Relaxed surfaces of Nb8RhMo3O32 (P1)

Miller indices refer to the conventional cell with roughly a = 10.3 Å, b = 8.7 Å, c = 8.0 Å, alpha = 117.2°, beta = 90.4°, gamma = 99.4°. A slab's termination, or an adsorbate's site, needn't be the most stable one. Unless it was free, the lattice is the bulk crystal's, which may come from another functional.

A (01-2) slab (9 Mo, 24 Nb, 96 O and 3 Rh atoms, net moment 7 μB), relaxed in r2SCAN with the first 56 atoms held:
132
Lattice="10.2869 0 0 2.8851 15.1304 0 0 0 26.861" pbc="T T F"
O 0.023 0.005 11.363
O 0.735 3.783 11.385
O 5.112 6.676 11.399
O 11.656 7.588 11.396
O 2.185 11.338 11.383
O 8.054 2.401 11.474
O 4.369 2.932 11.507
O 8.804 6.169 11.492
O 9.504 9.951 11.476
O 5.785 10.422 11.491
O 10.245 13.732 11.458
O 6.476 14.297 11.524
Nb 11.003 3.775 13.16
Nb 11.72 7.568 13.165
Nb 2.165 11.354 13.159
Nb 2.885 15.116 13.155
O 3.316 7.178 13.33
O 8.143 0.409 13.421
O 10.152 1.989 13.394
O 2.568 3.373 13.412
O 8.887 4.183 13.436
O 10.879 5.762 13.405
O 6.867 6.489 13.446
O 9.598 7.974 13.442
O 11.607 9.547 13.404
O 7.617 10.34 13.44
O 4.033 11.004 13.425
O 10.349 11.73 13.431
O 6.143 12.439 13.41
O 12.317 13.316 13.389
O 8.384 13.947 13.436
O 3.989 1.026 13.517
O 6.164 2.705 13.45
O 4.633 14.687 13.484
O 4.7 4.849 13.582
O 5.442 8.644 13.553
Rh 6.486 14.187 13.609
Nb 8.035 2.376 13.671
Nb 8.759 6.167 13.657
Nb 9.479 9.961 13.67
Nb 10.186 13.728 13.676
Mo 4.304 2.729 13.755
Mo 5.021 6.539 13.78
Mo 5.756 10.336 13.768
O 11.723 7.567 15.337
O 10.184 0.02 15.369
O 8.031 2.383 15.45
O 11 3.77 15.356
O 8.772 6.164 15.431
O 9.467 9.963 15.447
O 12.435 11.345 15.358
O 6.525 14.238 15.372
O 4.313 2.854 15.465
O 5.004 6.729 15.498
O 5.782 10.494 15.48
O 10.217 13.731 15.465
O 0.739 3.756 7.306
O 11.714 7.604 7.33
O 2.919 15.058 7.349
O 2.192 11.303 7.353
Nb 0.753 3.732 9.002
Nb 1.475 7.51 9.028
Nb 2.204 11.315 9.048
Nb 2.927 15.1 9.045
O 4.178 10.957 9.242
O 4.888 14.75 9.248
O 8.136 0.367 9.292
O 10.103 1.95 9.283
O 6.289 2.629 9.256
O 2.614 3.265 9.286
O 8.851 4.15 9.303
O 10.812 5.741 9.287
O 7.013 6.332 9.306
O 3.282 7.02 9.285
O 9.521 7.976 9.307
O 7.662 10.261 9.278
O 10.269 11.738 9.289
O 12.281 13.302 9.326
O 8.416 14.062 9.289
O 4.769 4.743 9.433
O 11.542 9.555 9.35
O 4.142 1.13 9.499
O 5.501 8.609 9.492
O 6.288 12.484 9.542
Nb 8.069 2.361 9.732
Nb 8.799 6.122 9.744
Rh 5.099 6.602 9.669
Nb 9.527 9.922 9.738
Nb 10.242 13.72 9.727
Mo 4.378 2.904 9.8
Mo 5.812 10.315 9.795
Mo 6.544 14.202 9.816
Nb 10.968 3.757 17.102
Nb 11.67 7.586 17.092
Nb 12.386 11.358 17.104
Nb 13.096 15.123 17.106
O 4.605 4.887 17.432
O 8.188 0.396 17.548
O 10.203 1.972 17.539
O 6.105 2.764 17.524
O 8.937 4.166 17.502
O 6.874 6.391 17.451
O 9.626 7.934 17.497
O 5.34 8.633 17.523
O 11.619 9.526 17.517
O 10.355 11.731 17.547
O 12.343 13.314 17.534
O 8.227 14.044 17.538
O 2.452 3.472 17.605
O 10.86 5.745 17.552
Nb 8.745 6.148 17.631
O 3.073 7.146 17.621
O 7.548 10.287 17.561
O 3.842 10.958 17.614
O 4.59 14.756 17.564
O 3.879 1.073 17.671
Rh 4.972 6.671 17.652
O 6.015 12.409 17.65
Nb 7.981 2.383 17.818
Nb 9.425 9.963 17.831
Nb 10.121 13.737 17.812
Mo 4.27 2.769 17.925
Mo 5.699 10.338 17.913
Mo 6.399 14.106 17.98
O 8.25 6.255 19.349
O 5.032 6.692 19.384
O 8.02 2.424 19.512
O 9.479 9.895 19.524
O 10.15 13.741 19.507
O 4.303 2.922 19.582
O 5.694 10.347 19.576
O 6.413 14.18 19.639

A (100) slab (6 Mo, 16 Nb, 64 O and 2 Rh atoms, net moment 5.5 μB), relaxed in r2SCAN with the first 56 atoms held:
88
Lattice="7.9468 0 0 -3.9571 7.7015 0 0 0 33.3584" pbc="T T F"
O 6.295 0.149 11.565
Rh 0.433 0.252 11.61
Mo 4.577 0.336 11.605
O 0.237 2.033 11.6
O 4.382 2.057 11.605
O 2.311 4.007 11.624
O -1.677 4.085 11.612
Mo 0.599 4.17 11.616
Mo 4.56 4.213 11.615
O 0.388 5.892 11.623
O 4.326 5.945 11.622
O 2.195 0.19 11.652
O 4.229 0.041 13.425
O 0.258 3.819 13.441
O 4.241 3.89 13.444
O 0.245 0.132 13.519
Nb 0.472 0.009 15.332
Nb 4.427 0.002 15.346
Nb 0.474 3.841 15.342
O 2.251 3.838 15.343
Nb 4.449 3.861 15.345
O -1.72 3.851 15.353
O -1.696 7.697 15.374
O 2.243 7.7 15.372
O 4.206 1.928 15.841
O 0.247 5.772 15.83
O 4.199 5.774 15.818
O 0.227 1.941 15.864
O 0.169 0.016 17.499
O 4.158 0.004 17.502
O 4.156 3.846 17.495
O 0.193 3.851 17.509
O -1.815 5.77 17.909
Nb -0.06 1.918 17.998
O 2.139 1.925 17.999
Nb 3.915 1.933 17.995
O 6.111 1.934 18.008
Nb -0.046 5.773 17.988
O 2.126 5.769 18.007
Nb 3.918 5.789 18.001
O 4.233 5.882 19.8
O 0.193 1.911 19.9
O 4.153 1.979 19.891
O 0.106 5.804 19.912
O 0.16 0.106 21.705
O 4.306 0.131 21.71
O 2.235 2.08 21.728
Mo 0.522 2.244 21.721
O 6.193 2.159 21.716
Mo 4.483 2.286 21.719
O 0.311 3.965 21.728
O 4.249 4.019 21.726
O 2.261 5.924 21.67
Rh 4.345 6.026 21.715
Mo 0.543 6.111 21.71
O -1.839 5.965 21.757
O 0.376 2 7.417
O 2.386 0.044 7.502
O 4.362 1.964 7.524
O 0.397 5.811 7.507
O 4.358 5.804 7.491
O 6.316 0.047 7.607
O -1.615 3.899 7.597
O 2.366 3.89 7.582
Nb 4.158 0.05 7.901
Nb 0.193 0.075 7.872
Nb 0.18 3.892 7.895
Nb 4.154 3.916 7.903
O 0.379 0.141 9.656
O 4.15 0.032 9.792
O 0.278 3.865 9.769
O 4.228 3.921 9.775
O 0.182 5.822 23.538
O 0.176 1.921 23.565
O 4.153 1.977 23.558
O 4.162 5.936 23.66
Nb 0.241 1.964 25.438
Nb 4.209 1.99 25.43
Nb 0.227 5.829 25.429
Nb 4.226 5.856 25.456
O 3.999 0.027 25.817
O 2.034 1.961 25.753
O 5.997 1.957 25.755
O 0.033 3.877 25.818
O 4.014 3.874 25.818
O -1.919 5.813 25.802
O 2.013 5.809 25.766
O 0.032 0.065 25.915

A (001) slab (6 Mo, 16 Nb, 64 O and 2 Rh atoms, net moment 6 μB), relaxed in r2SCAN with the first 49 atoms held:
88
Lattice="8.6586 0 0 -1.6786 10.1491 0 0 0 31.355" pbc="T T F"
Nb 1.611 7.712 11.808
O 1.735 9.882 11.773
O 3.459 3.904 12.355
Nb 5.24 0.161 12.481
O 3.425 8.142 12.535
O 0.812 0.158 12.644
O 5.173 2.027 12.891
O 0.888 3.787 13.176
O 5.153 5.668 13.235
O 0.797 7.591 13.38
Mo 5.295 3.806 13.493
O 5.153 9.71 13.519
Nb 5.033 7.545 13.584
O 6.943 3.759 14.075
Nb 0.01 0.001 14.239
O 6.849 7.955 14.277
O 2.559 10.141 14.427
O -0.051 1.763 14.729
O 4.4 3.667 14.949
O 0.005 5.574 15.031
Rh 0.026 3.654 15.073
O 4.211 7.405 15.155
Nb -0.208 7.366 15.346
O -0.064 9.549 15.283
O 1.7 3.584 15.71
Nb 1.733 9.983 15.992
O 1.623 7.834 16.057
O 5.962 9.876 16.183
O 3.29 1.708 16.39
O 7.825 3.552 16.61
O 3.279 5.339 16.712
O -1.037 7.26 16.928
Mo 3.436 3.479 17.004
O 3.337 9.393 17.05
Nb 3.2 7.213 17.092
O 5.063 3.429 17.601
O 5.021 7.634 17.815
Nb 5.156 9.808 17.758
O 0.735 9.801 17.943
O 6.793 1.56 18.086
O 2.508 3.351 18.447
O 6.762 5.154 18.509
O 2.385 7.066 18.664
Mo 6.866 3.3 18.781
Nb 6.637 7.051 18.846
O 6.761 9.221 18.81
O -0.173 3.243 19.392
Nb -0.07 9.649 19.518
O -0.207 7.481 19.572
O 6.487 0.605 7.586
O 6.474 4.195 8.336
O 5.413 8.465 9.106
Nb 7.039 0.288 9.156
O 2.968 0.537 9.183
O 7.406 2.271 9.636
O 7.103 6.045 9.658
O -1.403 9.997 9.71
Mo 7.257 4.044 10.015
Nb 6.882 7.829 10.114
O 0.334 4.315 10.423
Nb 1.968 0.393 10.55
O 0.206 8.256 10.569
O 5.871 0.289 10.774
O 1.837 2.32 10.973
O 6.199 4.025 11.394
O 1.988 5.911 11.392
Mo 1.823 3.984 11.749
O 6.128 7.757 11.706
O 4.049 9.714 19.578
O 1.298 1.255 20.071
O 5.946 3.101 20.229
O 1.524 4.956 20.385
O 5.981 6.904 20.506
Mo 1.487 3.132 20.632
O 1.354 9.097 20.732
Nb 1.245 6.866 20.814
O 3.206 2.857 21.109
Nb 3.411 9.495 21.237
O 2.944 7.369 21.676
O 4.671 4.919 21.81
O 4.971 1.034 21.942
Rh 4.804 3.022 22.031
O 0.646 3.042 22.07
O 4.915 8.822 22.069
O 0.226 6.647 22.159
Nb 4.812 6.776 22.209
O 4.421 2.993 23.691
O 5.267 6.699 23.843
